Relaxed structures from a DFT study of O at the Σ9 (221)[1-10] symmetric tilt grain boundary in bcc Mo

They can include metastable forms and reference structures, such as a clean host or a free molecule. Learned potentials proposed many of the starting structures, and made any amorphous part.

A periodic cell (144 Mo and 1 O atoms), relaxed in r2SCAN with the first 21 atoms held:
145
Lattice="6.6838 6.6838 0 -6.6838 6.6838 0 0 0 25.7116" pbc="T T T"
Mo -2.228 5.874 0.525
Mo 2.228 5.874 0.525
Mo 0 12.558 0.525
Mo 0 4.36 0.55
Mo -2.228 11.044 0.55
Mo 2.228 11.044 0.55
Mo -2.228 2.847 0.97
Mo 2.228 2.847 0.97
Mo 0 9.531 0.97
Mo 0 1.44 1.784
Mo -2.228 8.124 1.784
Mo 2.228 8.124 1.784
Mo -2.228 5.255 23.908
Mo 2.228 5.255 23.908
Mo 0 11.939 23.908
Mo -4.456 6.87 24.622
Mo 0 6.87 24.622
Mo 4.456 6.87 24.622
Mo 0 1.664 24.924
Mo -2.228 8.348 24.924
Mo 2.228 8.348 24.924
Mo -4.456 6.614 2.271
Mo 0 6.614 2.272
Mo 4.456 6.614 2.272
Mo -2.228 5.049 2.837
Mo 2.227 5.049 2.835
Mo 0 11.733 2.835
Mo -0.002 3.603 3.246
Mo -2.228 10.287 3.243
Mo 2.23 10.287 3.246
Mo -4.457 8.805 3.798
Mo 0.001 8.805 3.798
Mo 4.456 8.806 3.799
Mo 0 0.651 4.36
Mo -2.229 7.337 4.36
Mo 2.227 7.335 4.359
Mo -4.457 5.832 4.869
Mo 0.001 5.833 4.87
Mo 4.456 5.833 4.867
Mo -2.228 4.348 5.384
Mo 2.226 4.339 5.379
Mo 0.001 11.022 5.38
Mo -0.001 2.86 5.912
Mo -2.229 9.537 5.908
Mo 2.229 9.544 5.913
Mo -4.456 8.056 6.433
Mo -0.001 8.057 6.434
Mo 4.455 8.067 6.425
Mo -2.228 6.561 6.969
Mo 2.229 6.568 6.963
Mo -0.001 13.252 6.963
Mo -4.458 5.083 7.493
Mo 0.003 5.083 7.493
Mo 4.456 5.084 7.475
Mo -2.228 3.599 8.011
Mo 2.23 3.589 7.999
Mo -0.003 10.273 7.999
Mo -0.005 2.118 8.52
Mo -2.228 8.796 8.52
Mo 2.232 8.802 8.52
Mo -4.46 7.29 9.067
Mo 0.004 7.288 9.067
Mo 4.456 7.303 9.05
Mo -2.228 5.84 9.593
Mo 2.225 5.825 9.577
Mo 0.003 12.509 9.576
Mo -2.227 10.986 10.087
Mo 0.025 4.352 10.174
Mo 2.204 11.037 10.173
Mo 2.196 2.803 10.605
Mo -2.229 2.914 10.607
Mo 0.03 9.487 10.605
Mo 0.007 1.447 11.046
Mo -2.227 8.095 11.034
Mo 2.223 8.132 11.046
Mo 4.456 6.735 11.654
Mo -4.492 6.449 11.789
Mo 0.037 6.451 11.788
O 4.456 4.75 12.139
Mo 2.329 4.924 12.092
Mo -2.227 5.038 12.082
Mo -0.101 11.609 12.091
Mo -0.022 0.787 13.381
Mo -2.23 2.33 13.408
Mo 2.221 2.274 13.419
Mo -2.228 7.468 13.372
Mo 2.248 7.469 13.38
Mo 0.004 8.958 13.418
Mo -0.002 3.839 13.807
Mo 2.225 10.521 13.807
Mo -2.231 10.5 14.017
Mo -2.23 5.223 14.658
Mo 2.187 5.242 14.68
Mo 0.037 11.927 14.68
Mo -4.453 6.746 15.148
Mo -0.005 6.748 15.147
Mo 4.455 6.759 15.142
Mo -0.004 1.622 15.697
Mo -2.229 8.297 15.71
Mo 2.229 8.306 15.697
Mo -2.229 3.077 16.117
Mo 2.207 3.064 16.132
Mo 0.018 9.748 16.132
Mo -4.45 4.549 16.678
Mo -0.008 4.549 16.679
Mo 4.455 4.549 16.671
Mo -2.229 6.025 17.235
Mo 2.224 6.027 17.241
Mo -0.001 12.711 17.241
Mo -4.458 7.526 17.747
Mo -0.001 7.526 17.747
Mo 4.454 7.522 17.741
Mo -0.007 2.335 18.259
Mo -2.23 9.02 18.259
Mo 2.231 9.019 18.26
Mo -2.229 3.817 18.788
Mo 2.227 3.82 18.787
Mo -0.001 10.504 18.787
Mo -4.457 5.304 19.309
Mo -0.003 5.303 19.31
Mo 4.454 5.304 19.31
Mo -0.001 0.113 19.843
Mo -2.228 6.794 19.842
Mo 2.227 6.797 19.843
Mo -4.456 8.28 20.364
Mo -0.001 8.28 20.364
Mo 4.456 8.278 20.367
Mo -0.002 3.09 20.878
Mo -2.23 9.773 20.881
Mo 2.227 9.774 20.878
Mo -2.23 4.565 21.397
Mo 2.226 4.565 21.399
Mo 0 11.249 21.398
Mo -4.456 6.067 21.944
Mo -0.001 6.066 21.944
Mo 4.455 6.065 21.942
Mo -0.001 0.86 22.452
Mo -2.229 7.544 22.452
Mo 2.226 7.544 22.452
Mo -2.228 2.341 23.016
Mo 2.226 2.341 23.018
Mo 0 9.025 23.017
Mo -0.002 3.826 23.501
Mo -2.229 10.51 23.5
Mo 2.227 10.509 23.501

A periodic cell (144 Mo and 1 O atoms), relaxed in r2SCAN with the first 21 atoms held:
145
Lattice="6.6838 6.6838 0 -6.6838 6.6838 0 0 0 25.7116" pbc="T T T"
Mo -2.228 5.874 0.525
Mo 2.228 5.874 0.525
Mo 0 12.558 0.525
Mo 0 4.36 0.55
Mo -2.228 11.044 0.55
Mo 2.228 11.044 0.55
Mo -2.228 2.847 0.97
Mo 2.228 2.847 0.97
Mo 0 9.531 0.97
Mo 0 1.44 1.784
Mo -2.228 8.124 1.784
Mo 2.228 8.124 1.784
Mo -2.228 5.255 23.908
Mo 2.228 5.255 23.908
Mo 0 11.939 23.908
Mo -4.456 6.87 24.622
Mo 0 6.87 24.622
Mo 4.456 6.87 24.622
Mo 0 1.664 24.924
Mo -2.228 8.348 24.924
Mo 2.228 8.348 24.924
Mo -4.456 6.621 2.275
Mo 0 6.621 2.274
Mo 4.455 6.623 2.273
Mo -2.228 5.059 2.837
Mo 2.229 5.061 2.838
Mo -0.002 11.745 2.838
Mo 0 3.612 3.243
Mo -2.228 10.297 3.244
Mo 2.228 10.297 3.243
Mo -4.457 8.82 3.8
Mo 0.001 8.82 3.799
Mo 4.456 8.819 3.799
Mo 0 0.67 4.36
Mo -2.229 7.355 4.359
Mo 2.226 7.354 4.359
Mo -4.456 5.852 4.867
Mo 0 5.852 4.868
Mo 4.455 5.853 4.871
Mo -2.228 4.367 5.381
Mo 2.225 4.363 5.382
Mo 0.002 11.046 5.382
Mo -0.002 2.883 5.913
Mo -2.228 9.566 5.908
Mo 2.229 9.567 5.912
Mo -4.455 8.086 6.433
Mo -0.003 8.087 6.433
Mo 4.455 8.089 6.429
Mo -2.229 6.595 6.963
Mo 2.226 6.601 6.961
Mo 0.001 13.284 6.961
Mo -4.458 5.114 7.487
Mo 0.003 5.115 7.488
Mo 4.456 5.116 7.487
Mo -2.228 3.626 8.004
Mo 2.233 3.628 8.006
Mo -0.006 10.312 8.006
Mo 0 2.154 8.528
Mo -2.229 8.837 8.533
Mo 2.227 8.837 8.527
Mo -4.451 7.346 9.058
Mo -0.006 7.346 9.059
Mo 4.455 7.34 9.052
Mo -2.228 5.85 9.571
Mo 2.223 5.863 9.57
Mo 0.005 12.547 9.57
Mo -0.002 4.383 10.127
Mo -2.228 11.072 10.13
Mo 2.228 11.067 10.126
Mo -2.229 2.905 10.633
Mo 2.218 2.906 10.652
Mo 0.007 9.59 10.651
Mo 0.014 1.483 11.062
Mo -2.228 8.139 11.055
Mo 2.214 8.167 11.062
Mo -4.436 6.562 11.702
Mo -0.021 6.561 11.704
Mo 4.455 6.623 11.658
Mo -2.228 5.053 12.058
Mo 2.189 5.103 12.075
Mo 0.038 11.785 12.074
Mo -2.229 10.442 12.842
Mo -0.024 0.732 13.387
Mo 2.219 2.249 13.384
Mo -2.228 2.303 13.395
Mo -2.229 7.448 13.412
Mo 2.251 7.423 13.385
Mo 0.007 8.935 13.384
Mo 0.036 3.792 13.838
Mo 2.189 10.478 13.831
O 4.455 4.879 14.623
Mo -2.228 5.185 14.645
Mo 2.314 5.084 14.69
Mo -0.089 11.763 14.691
Mo -4.482 6.672 15.099
Mo 0.025 6.672 15.098
Mo 4.456 6.868 15.189
Mo -0.011 1.589 15.706
Mo -2.229 8.278 15.72
Mo 2.238 8.272 15.706
Mo -2.229 3.083 16.128
Mo 2.191 2.975 16.163
Mo 0.038 9.659 16.163
Mo -4.466 4.524 16.649
Mo 0.01 4.525 16.65
Mo 4.455 4.479 16.698
Mo -2.229 6.02 17.207
Mo 2.223 5.993 17.239
Mo 0.003 12.677 17.239
Mo -4.464 7.484 17.742
Mo 0.007 7.484 17.741
Mo 4.455 7.496 17.751
Mo -0.007 2.312 18.261
Mo -2.229 8.985 18.263
Mo 2.233 8.995 18.262
Mo -2.228 3.793 18.781
Mo 2.23 3.791 18.793
Mo -0.002 10.476 18.792
Mo -4.452 5.278 19.302
Mo -0.006 5.278 19.301
Mo 4.455 5.277 19.321
Mo -0.001 0.09 19.844
Mo -2.228 6.769 19.839
Mo 2.228 6.774 19.844
Mo -4.457 8.258 20.361
Mo 0.001 8.258 20.362
Mo 4.456 8.266 20.372
Mo 0 3.074 20.876
Mo -2.228 9.753 20.88
Mo 2.225 9.758 20.876
Mo 2.226 4.55 21.398
Mo -2.228 4.554 21.395
Mo 0 11.233 21.398
Mo -4.457 6.055 21.941
Mo 0 6.054 21.941
Mo 4.455 6.054 21.944
Mo -2.228 7.535 22.449
Mo -0.001 0.85 22.45
Mo 2.227 7.534 22.451
Mo -2.229 2.335 23.015
Mo 2.228 2.334 23.02
Mo -0.001 9.017 23.02
Mo -0.003 3.822 23.499
Mo -2.23 10.505 23.501
Mo 2.229 10.506 23.499

A periodic cell (143 Mo and 1 O atoms), relaxed in r2SCAN with the first 21 atoms held:
144
Lattice="6.6838 6.6838 0 -6.6838 6.6838 0 0 0 25.7116" pbc="T T T"
Mo -2.228 5.874 0.525
Mo 2.228 5.874 0.525
Mo 0 12.558 0.525
Mo 0 4.36 0.55
Mo -2.228 11.044 0.55
Mo 2.228 11.044 0.55
Mo -2.228 2.847 0.97
Mo 2.228 2.847 0.97
Mo 0 9.531 0.97
Mo 0 1.44 1.784
Mo -2.228 8.124 1.784
Mo 2.228 8.124 1.784
Mo -2.228 5.255 23.908
Mo 2.228 5.255 23.908
Mo 0 11.939 23.908
Mo -4.456 6.87 24.622
Mo 0 6.87 24.622
Mo 4.456 6.87 24.622
Mo 0 1.664 24.924
Mo -2.228 8.348 24.924
Mo 2.228 8.348 24.924
Mo -4.455 6.59 2.297
Mo 0.002 6.593 2.286
Mo 4.455 6.591 2.287
Mo -2.228 5.022 2.847
Mo 2.227 5.021 2.845
Mo 0 11.705 2.847
Mo -0.002 3.573 3.269
Mo -2.227 10.256 3.269
Mo 2.227 10.254 3.265
Mo -4.456 8.763 3.822
Mo 0.002 8.764 3.828
Mo 4.455 8.765 3.826
Mo -0.01 0.605 4.39
Mo -2.219 7.288 4.39
Mo 2.227 7.288 4.39
Mo -4.456 5.782 4.898
Mo 0.003 5.78 4.903
Mo 4.452 5.78 4.902
Mo -2.233 4.283 5.412
Mo 2.227 4.284 5.41
Mo 0.004 10.967 5.412
Mo 0.004 2.794 5.947
Mo -2.232 9.477 5.948
Mo 2.228 9.47 5.951
Mo -4.457 7.983 6.461
Mo 0.016 7.993 6.48
Mo 4.439 7.992 6.48
Mo -2.219 6.488 7.005
Mo 2.227 6.497 7.028
Mo -0.01 13.172 7.005
Mo -4.455 4.995 7.542
Mo -0.003 4.999 7.526
Mo 4.46 4.999 7.525
Mo -2.235 3.489 8.059
Mo 2.228 3.539 8.067
Mo 0.007 10.173 8.06
Mo -0.017 2.034 8.548
Mo -2.212 8.718 8.548
Mo 2.228 8.664 8.65
Mo 0.004 7.146 9.128
Mo 4.45 7.145 9.129
Mo -4.456 7.234 9.097
Mo -2.221 5.718 9.625
Mo -0.007 12.401 9.624
Mo 2.228 5.756 9.652
Mo -0.02 4.21 10.225
Mo -2.207 10.893 10.226
Mo 2.228 11.037 10.174
Mo 2.226 2.718 10.622
Mo -2.336 2.644 10.676
Mo 0.107 9.325 10.677
O 2.229 9.019 10.791
Mo -0.037 1.354 11.011
Mo -2.193 8.042 11.013
Mo -4.455 6.362 11.902
Mo 2.229 4.839 12.041
Mo -2.23 4.899 12.086
Mo 0.03 6.319 12.072
Mo 4.43 6.32 12.072
Mo 0.005 11.581 12.086
Mo 2.231 7.837 12.624
Mo 0.012 0.88 13.344
Mo -2.231 7.562 13.345
Mo 2.231 2.393 13.44
Mo -2.202 2.445 13.465
Mo -0.021 9.129 13.466
Mo 0.015 3.911 13.855
Mo -2.24 10.594 13.856
Mo 2.23 10.632 13.938
Mo 2.23 5.458 14.492
Mo -2.222 5.365 14.619
Mo -0.004 12.05 14.618
Mo 0.062 6.875 15.019
Mo 4.398 6.875 15.018
Mo -4.453 6.858 15.136
Mo 2.229 8.379 15.489
Mo 0.008 1.705 15.679
Mo -2.234 8.39 15.678
Mo -2.228 3.151 16.085
Mo 2.229 3.178 16.066
Mo 0.004 9.835 16.085
Mo -4.455 4.621 16.639
Mo 0.017 4.65 16.617
Mo 4.441 4.651 16.618
Mo 2.228 6.117 17.141
Mo -2.206 6.11 17.19
Mo -0.021 12.794 17.19
Mo -4.455 7.594 17.723
Mo 0.021 7.609 17.678
Mo 4.436 7.609 17.679
Mo 0.005 2.411 18.224
Mo -2.232 9.096 18.224
Mo 2.229 9.078 18.202
Mo -2.225 3.885 18.749
Mo 2.229 3.891 18.746
Mo -0.001 10.569 18.749
Mo -4.456 5.362 19.271
Mo 0.008 5.366 19.268
Mo 4.448 5.367 19.267
Mo -0.009 0.167 19.81
Mo -2.218 6.85 19.811
Mo 2.228 6.85 19.8
Mo -4.455 8.327 20.341
Mo 0.002 8.326 20.328
Mo 4.455 8.327 20.328
Mo 2.227 9.814 20.848
Mo 0.002 3.133 20.851
Mo -2.228 9.818 20.851
Mo -2.227 4.603 21.372
Mo 2.228 4.605 21.37
Mo -0.001 11.287 21.371
Mo -4.457 6.093 21.918
Mo 0.003 6.094 21.921
Mo 4.453 6.094 21.921
Mo -0.002 0.882 22.438
Mo -2.226 7.566 22.438
Mo 2.228 7.569 22.433
Mo -2.228 2.358 22.996
Mo 2.228 2.357 22.996
Mo 0.001 9.043 22.996
Mo 0 3.84 23.482
Mo -2.228 10.523 23.482
Mo 2.228 10.523 23.481

A periodic cell (144 Mo and 1 O atoms), relaxed in r2SCAN with the first 21 atoms held:
145
Lattice="6.6838 6.6838 0 -6.6838 6.6838 0 0 0 25.7116" pbc="T T T"
Mo -2.228 5.874 0.525
Mo 2.228 5.874 0.525
Mo 0 12.558 0.525
Mo 0 4.36 0.55
Mo -2.228 11.044 0.55
Mo 2.228 11.044 0.55
Mo -2.228 2.847 0.97
Mo 2.228 2.847 0.97
Mo 0 9.531 0.97
Mo 0 1.44 1.784
Mo -2.228 8.124 1.784
Mo 2.228 8.124 1.784
Mo -2.228 5.255 23.908
Mo 2.228 5.255 23.908
Mo 0 11.939 23.908
Mo -4.456 6.87 24.622
Mo 0 6.87 24.622
Mo 4.456 6.87 24.622
Mo 0 1.664 24.924
Mo -2.228 8.348 24.924
Mo 2.228 8.348 24.924
Mo -4.455 6.619 2.273
Mo 0 6.616 2.273
Mo 4.456 6.615 2.273
Mo -2.228 5.053 2.835
Mo 2.228 5.052 2.834
Mo 0.001 11.738 2.835
Mo 0 3.607 3.244
Mo -2.227 10.29 3.244
Mo 2.228 10.291 3.244
Mo -4.456 8.811 3.8
Mo 0.001 8.811 3.799
Mo 4.456 8.812 3.797
Mo 0 0.659 4.359
Mo -2.228 7.343 4.36
Mo 2.226 7.341 4.36
Mo -4.454 5.841 4.868
Mo -0.002 5.841 4.866
Mo 4.456 5.841 4.865
Mo -2.229 4.352 5.383
Mo 2.227 4.351 5.383
Mo 0 11.034 5.383
Mo -0.001 2.869 5.909
Mo -2.227 9.551 5.909
Mo 2.228 9.553 5.909
Mo -4.456 8.069 6.43
Mo -0.002 8.07 6.431
Mo 4.455 8.07 6.427
Mo -2.225 6.583 6.966
Mo 2.224 6.581 6.957
Mo 0.002 13.263 6.96
Mo -4.451 5.101 7.489
Mo -0.001 5.099 7.489
Mo 4.456 5.097 7.488
Mo -2.231 3.614 8
Mo 2.226 3.606 7.997
Mo 0.003 10.289 7.998
Mo 0.002 2.132 8.521
Mo -2.23 8.811 8.525
Mo 2.227 8.822 8.518
Mo 4.462 7.337 9.032
Mo -4.454 7.316 9.062
Mo 0.002 7.319 9.07
Mo -2.225 5.847 9.587
Mo 2.227 5.846 9.57
Mo 0.008 12.522 9.568
Mo -0.003 4.36 10.129
Mo -2.221 11.047 10.098
Mo 2.228 11.051 10.14
Mo -2.23 2.895 10.626
Mo 2.224 2.879 10.627
Mo -0.006 9.566 10.629
Mo 0 1.452 11.046
Mo 2.22 8.154 11.046
Mo -2.224 8.148 11.052
Mo 4.494 6.608 11.615
Mo -4.455 6.522 11.732
Mo 0.034 6.514 11.741
Mo 2.216 5.021 12.022
Mo -2.224 5.058 12.071
Mo 0.011 11.724 12.074
Mo -0.009 0.762 13.378
Mo 2.236 2.287 13.419
Mo -2.186 2.357 13.394
O 3.686 5.694 13.408
Mo -2.217 7.464 13.376
Mo 2.309 7.471 13.377
Mo 0.021 8.982 13.403
Mo 0.005 3.813 13.83
Mo 2.253 10.473 13.819
Mo -2.176 10.458 13.932
Mo -2.212 5.218 14.665
Mo 2.126 5.177 14.727
Mo 0.074 11.881 14.666
Mo -4.442 6.734 15.14
Mo 0.013 6.74 15.144
Mo 4.497 6.75 15.159
Mo -0.009 1.603 15.699
Mo -2.22 8.296 15.7
Mo 2.227 8.301 15.696
Mo 2.222 3.038 16.143
Mo -2.223 3.057 16.119
Mo 0.015 9.732 16.131
Mo -4.438 4.539 16.679
Mo -0.019 4.533 16.701
Mo 4.458 4.536 16.672
Mo -2.227 6.014 17.237
Mo 2.231 6.017 17.245
Mo 0.006 12.694 17.238
Mo -4.456 7.509 17.747
Mo 0.002 7.514 17.745
Mo 4.458 7.511 17.747
Mo -0.003 2.321 18.262
Mo -2.225 9.005 18.263
Mo 2.231 9.01 18.26
Mo -2.231 3.808 18.795
Mo 2.228 3.808 18.79
Mo 0.001 10.494 18.784
Mo -4.454 5.295 19.31
Mo -0.003 5.294 19.314
Mo 4.457 5.293 19.312
Mo 0 0.103 19.845
Mo -2.227 6.79 19.845
Mo 2.226 6.786 19.848
Mo -4.456 8.27 20.366
Mo 0.002 8.272 20.366
Mo 4.456 8.269 20.367
Mo -0.001 3.082 20.883
Mo -2.227 9.768 20.881
Mo 2.226 9.766 20.88
Mo -2.229 4.559 21.399
Mo 2.228 4.559 21.399
Mo 0 11.243 21.398
Mo -4.456 6.062 21.944
Mo -0.002 6.061 21.944
Mo 4.455 6.062 21.943
Mo 0 0.855 22.452
Mo -2.228 7.541 22.453
Mo 2.228 7.539 22.453
Mo -2.229 2.34 23.02
Mo 2.227 2.339 23.02
Mo -0.001 9.022 23.019
Mo -0.001 3.824 23.502
Mo -2.228 10.508 23.5
Mo 2.227 10.508 23.502

A periodic cell (143 Mo and 1 O atoms), relaxed in r2SCAN with the first 21 atoms held:
144
Lattice="6.6838 6.6838 0 -6.6838 6.6838 0 0 0 25.7116" pbc="T T T"
Mo -2.228 5.874 0.525
Mo 2.228 5.874 0.525
Mo 0 12.558 0.525
Mo 0 4.36 0.55
Mo -2.228 11.044 0.55
Mo 2.228 11.044 0.55
Mo -2.228 2.847 0.97
Mo 2.228 2.847 0.97
Mo 0 9.531 0.97
Mo 0 1.44 1.784
Mo -2.228 8.124 1.784
Mo 2.228 8.124 1.784
Mo -2.228 5.255 23.908
Mo 2.228 5.255 23.908
Mo 0 11.939 23.908
Mo -4.456 6.87 24.622
Mo 0 6.87 24.622
Mo 4.456 6.87 24.622
Mo 0 1.664 24.924
Mo -2.228 8.348 24.924
Mo 2.228 8.348 24.924
Mo -4.455 6.603 2.295
Mo 0.002 6.604 2.288
Mo 4.455 6.603 2.289
Mo -2.228 5.038 2.847
Mo 2.228 5.037 2.846
Mo 0.001 11.722 2.847
Mo -0.001 3.588 3.264
Mo -2.226 10.271 3.264
Mo 2.228 10.27 3.264
Mo -4.456 8.785 3.82
Mo 0.001 8.786 3.824
Mo 4.457 8.786 3.823
Mo -0.005 0.63 4.386
Mo -2.223 7.314 4.385
Mo 2.228 7.315 4.386
Mo -4.456 5.81 4.899
Mo 0.003 5.811 4.898
Mo 4.453 5.811 4.898
Mo -2.23 4.314 5.412
Mo 2.228 4.318 5.41
Mo 0.002 10.998 5.412
Mo 0 2.832 5.939
Mo -2.228 9.515 5.94
Mo 2.229 9.509 5.947
Mo -4.456 8.023 6.459
Mo 0.01 8.028 6.476
Mo 4.446 8.028 6.476
Mo -2.216 6.533 7.005
Mo 2.228 6.534 7.02
Mo -0.012 13.217 7.005
Mo -4.454 5.04 7.533
Mo 0.004 5.051 7.527
Mo 4.455 5.052 7.527
Mo -2.236 3.548 8.047
Mo 2.228 3.561 8.04
Mo 0.008 10.231 8.047
Mo -0.01 2.075 8.547
Mo -2.218 8.76 8.546
Mo 2.228 8.746 8.615
Mo -4.456 7.255 9.097
Mo 0.036 7.258 9.155
Mo 4.421 7.258 9.155
Mo -2.217 5.779 9.619
Mo -0.01 12.463 9.619
Mo 2.228 5.802 9.655
Mo -0.004 4.293 10.183
Mo -2.222 10.976 10.184
Mo 2.228 10.972 10.181
Mo 2.228 2.797 10.614
Mo -2.253 2.782 10.668
Mo 0.025 9.466 10.67
Mo -0.01 1.402 11.049
Mo -2.216 8.084 11.05
Mo 2.23 7.993 11.392
Mo -4.455 6.465 11.795
Mo 0.053 6.379 11.918
Mo 4.405 6.382 11.917
Mo 2.229 4.891 12.097
Mo -2.234 4.986 12.083
Mo 0.008 11.672 12.083
Mo -0.009 0.839 13.376
Mo -2.246 2.287 13.408
Mo 2.229 2.343 13.418
Mo -2.216 7.522 13.376
O 2.229 8.746 13.39
Mo 0.018 8.973 13.412
Mo -0.035 3.848 13.785
Mo -2.193 10.531 13.786
Mo 2.227 10.76 13.759
Mo 2.229 5.395 14.537
Mo -2.214 5.277 14.631
Mo -0.015 11.961 14.631
Mo -4.455 6.819 15.146
Mo 0.024 6.759 15.091
Mo 4.432 6.759 15.092
Mo 2.228 8.297 15.462
Mo 0.005 1.663 15.683
Mo -2.233 8.348 15.683
Mo -2.238 3.099 16.078
Mo 2.228 3.152 16.051
Mo 0.011 9.783 16.079
Mo -4.456 4.571 16.636
Mo 0.01 4.593 16.634
Mo 4.446 4.594 16.635
Mo -2.217 6.062 17.204
Mo 2.228 6.081 17.157
Mo -0.012 12.746 17.204
Mo -4.456 7.553 17.719
Mo 0.021 7.568 17.688
Mo 4.434 7.568 17.688
Mo 0.004 2.371 18.222
Mo 2.227 9.039 18.2
Mo -2.232 9.056 18.223
Mo -2.23 3.846 18.752
Mo 2.228 3.849 18.751
Mo 0.002 10.53 18.752
Mo -4.456 5.325 19.274
Mo 0.007 5.333 19.272
Mo 4.447 5.333 19.271
Mo -0.009 0.137 19.81
Mo -2.22 6.821 19.81
Mo 2.228 6.819 19.804
Mo -4.455 8.3 20.34
Mo 0.003 8.301 20.33
Mo 4.453 8.301 20.33
Mo -0.001 3.11 20.854
Mo -2.228 9.794 20.854
Mo 2.227 9.79 20.854
Mo -2.229 4.582 21.372
Mo 2.228 4.584 21.372
Mo 0.001 11.266 21.371
Mo -4.457 6.077 21.92
Mo 0.001 6.078 21.924
Mo 4.454 6.078 21.924
Mo -0.002 0.87 22.438
Mo -2.227 7.553 22.438
Mo 2.227 7.556 22.434
Mo -2.229 2.346 22.998
Mo 2.227 2.347 22.997
Mo -0.001 9.03 22.998
Mo -0.001 3.832 23.484
Mo -2.228 10.516 23.484
Mo 2.227 10.515 23.483

A periodic cell (144 Mo and 1 O atoms), relaxed in r2SCAN with the first 21 atoms held:
145
Lattice="6.6838 6.6838 0 -6.6838 6.6838 0 0 0 25.7116" pbc="T T T"
Mo -2.228 5.874 0.525
Mo 2.228 5.874 0.525
Mo 0 12.558 0.525
Mo 0 4.36 0.55
Mo -2.228 11.044 0.55
Mo 2.228 11.044 0.55
Mo -2.228 2.847 0.97
Mo 2.228 2.847 0.97
Mo 0 9.531 0.97
Mo 0 1.44 1.784
Mo -2.228 8.124 1.784
Mo 2.228 8.124 1.784
Mo -2.228 5.255 23.908
Mo 2.228 5.255 23.908
Mo 0 11.939 23.908
Mo -4.456 6.87 24.622
Mo 0 6.87 24.622
Mo 4.456 6.87 24.622
Mo 0 1.664 24.924
Mo -2.228 8.348 24.924
Mo 2.228 8.348 24.924
Mo -4.45 6.6 2.27
Mo 0.006 6.602 2.269
Mo 4.46 6.601 2.27
Mo -2.217 5.032 2.83
Mo 2.24 5.031 2.829
Mo 0.008 11.716 2.831
Mo 0.012 3.586 3.244
Mo -2.219 10.27 3.246
Mo 2.237 10.269 3.244
Mo -4.444 8.784 3.794
Mo 0.01 8.784 3.796
Mo 4.467 8.784 3.795
Mo 0.012 0.627 4.355
Mo -2.212 7.311 4.357
Mo 2.241 7.311 4.359
Mo -4.437 5.803 4.861
Mo 0.019 5.804 4.86
Mo 4.469 5.806 4.867
Mo -2.212 4.308 5.372
Mo 2.245 4.313 5.377
Mo 0.017 10.993 5.375
Mo 0.019 2.824 5.902
Mo -2.21 9.511 5.907
Mo 2.246 9.504 5.906
Mo -4.429 8.021 6.417
Mo 0.021 8.025 6.429
Mo 4.472 8.017 6.423
Mo -2.193 6.521 6.947
Mo 2.244 6.525 6.967
Mo 0.026 13.206 6.952
Mo -4.432 5.039 7.48
Mo 0.028 5.046 7.489
Mo 4.479 5.04 7.484
Mo -2.209 3.551 7.994
Mo 2.256 3.551 8.002
Mo 0.018 10.232 8.002
Mo 0.028 2.078 8.475
Mo -2.199 8.75 8.513
Mo 2.258 8.757 8.518
Mo -4.382 7.232 9.017
Mo 4.47 7.237 9.033
Mo 0.019 7.245 9.064
Mo -2.2 5.769 9.58
Mo 2.259 5.782 9.603
Mo 0.023 12.451 9.569
Mo 0.013 4.283 10.136
Mo 2.264 10.976 10.134
Mo -2.213 10.982 10.189
Mo -2.198 2.821 10.598
Mo 2.259 2.783 10.594
Mo 0.021 9.485 10.602
Mo 0.169 1.289 10.875
Mo -2.203 8.072 11.027
Mo 2.202 8.071 11.013
Mo -4.428 6.436 11.794
Mo -0.012 6.451 11.783
O -1.483 1.485 12.048
Mo 2.184 4.932 12.083
Mo -2.204 4.994 12.085
Mo 4.45 6.226 12.073
Mo 0.061 11.614 12.072
Mo -0.019 0.875 13.39
Mo 2.188 2.345 13.434
Mo -2.25 7.531 13.381
Mo 2.174 7.546 13.369
Mo -0.033 9.047 13.424
Mo -2.366 2.433 13.599
Mo -2.273 10.577 13.826
Mo -0.027 3.913 13.943
Mo 2.175 10.587 13.901
Mo 2.209 5.308 14.645
Mo -0.055 12.015 14.63
Mo -2.276 5.313 14.673
Mo -4.487 6.8 15.161
Mo -0.037 6.8 15.152
Mo 4.417 6.798 15.184
Mo -0.03 1.674 15.713
Mo -2.255 8.355 15.707
Mo 2.177 8.35 15.725
Mo 2.211 3.122 16.122
Mo -0.04 9.808 16.122
Mo -2.275 3.133 16.169
Mo -4.503 4.608 16.687
Mo -0.024 4.608 16.687
Mo 4.431 4.599 16.691
Mo -2.253 6.076 17.247
Mo 2.199 6.07 17.242
Mo -0.029 12.76 17.242
Mo -4.484 7.575 17.754
Mo -0.029 7.573 17.754
Mo 4.43 7.576 17.761
Mo -0.02 2.382 18.277
Mo -2.253 9.06 18.263
Mo 2.198 9.061 18.273
Mo -2.251 3.861 18.803
Mo 2.207 3.858 18.795
Mo -0.023 10.542 18.796
Mo -4.477 5.341 19.315
Mo -0.02 5.341 19.317
Mo 4.434 5.338 19.314
Mo -0.018 0.144 19.85
Mo -2.247 6.833 19.85
Mo 2.208 6.829 19.848
Mo -4.47 8.309 20.373
Mo -0.019 8.308 20.372
Mo 4.439 8.307 20.375
Mo -0.013 3.114 20.884
Mo -2.242 9.801 20.884
Mo 2.21 9.799 20.887
Mo -2.242 4.587 21.399
Mo 2.215 4.588 21.4
Mo -0.014 11.273 21.398
Mo -4.466 6.084 21.947
Mo -0.01 6.083 21.947
Mo 4.446 6.085 21.947
Mo -0.008 0.875 22.457
Mo -2.238 7.558 22.457
Mo 2.216 7.559 22.457
Mo -2.234 2.354 23.02
Mo 2.222 2.354 23.018
Mo -0.008 9.037 23.022
Mo -0.007 3.833 23.505
Mo -2.235 10.518 23.504
Mo 2.222 10.518 23.503
